Relaxed crystal structures

Li2FeAuAs2 (P-4m2), relaxed in r2SCAN:
{"group": "P-4m2", "cell": {"a": 4.039, "c": 6.354}, "sites": [["Fe", "1a", 0, 0, 0], ["Au", "1b", 0.5, 0.5, 0], ["As", "2g", 0, 0.5, 0.2512], ["Li", "2g", 0, 0.5, 0.6671]]}

Li2FeAuAs2 (P-4m2), relaxed in r2SCAN:
{"group": "P-4m2", "cell": {"a": 4.214, "c": 6.035}, "sites": [["Fe", "1a", 0, 0, 0], ["Au", "1b", 0.5, 0.5, 0], ["As", "2g", 0, 0.5, 0.241], ["Li", "1c", 0.5, 0.5, 0.5], ["Li", "1d", 0, 0, 0.5]]}

Na2FeAuAs2 (P-4m2), relaxed in r2SCAN:
{"group": "P-4m2", "cell": {"a": 4.166, "c": 7.009}, "sites": [["Fe", "1a", 0, 0, 0], ["Au", "1b", 0.5, 0.5, 0], ["As", "2g", 0, 0.5, 0.2185], ["Na", "2g", 0, 0.5, 0.6542]]}

KFeAuAs2 (I-4m2), relaxed in PBE:
{"group": "I-4m2", "cell": {"a": 4.205, "c": 13.107}, "sites": [["K", "2a", 0, 0, 0], ["Fe", "2c", 0, 0.5, 0.25], ["Au", "2d", 0, 0.5, 0.75], ["As", "4e", 0, 0, 0.3568]]}

NaFe2As2 (I4/mmm), relaxed in PBE:
{"group": "I4/mmm", "cell": {"a": 3.727, "c": 12.979}, "sites": [["Na", "2a", 0, 0, 0], ["Fe", "4d", 0, 0.5, 0.25], ["As", "4e", 0, 0, 0.3627]]}

LiFe2As2 (P4mm), relaxed in r2SCAN:
{"group": "P4mm", "cell": {"a": 3.851, "c": 6.3}, "sites": [["Fe", "2c", 0.5, 0, 0], ["As", "1a", 0, 0, 0.2249], ["As", "1b", 0.5, 0.5, 0.768], ["Li", "1a", 0, 0, 0.6372]]}

TaFeAs4 (Cm), relaxed in PBE:
{"group": "Cm", "cell": {"a": 9.094, "b": 3.444, "c": 7.576, "beta": 120.71}, "sites": [["Ta", "2a", 0.157, 0, 0.196], ["Fe", "2a", 0.8517, 0, 0.796], ["As", "2a", 0.4052, 0, 0.1037], ["As", "2a", 0.5945, 0, 0.8888], ["As", "2a", 0.173, 0, 0.56], ["As", "2a", 0.8701, 0, 0.4818]]}

Li2FeAgAs2 (P-4m2), relaxed in r2SCAN:
{"group": "P-4m2", "cell": {"a": 4.042, "c": 6.403}, "sites": [["Fe", "1a", 0, 0, 0], ["Ag", "1b", 0.5, 0.5, 0], ["As", "2g", 0, 0.5, 0.2472], ["Li", "2g", 0, 0.5, 0.6582]]}

Na2FeAgAs2 (P-4m2), relaxed in r2SCAN:
{"group": "P-4m2", "cell": {"a": 4.188, "c": 6.991}, "sites": [["Fe", "1a", 0, 0, 0], ["Ag", "1b", 0.5, 0.5, 0], ["As", "2g", 0, 0.5, 0.2167], ["Na", "2g", 0, 0.5, 0.6511]]}
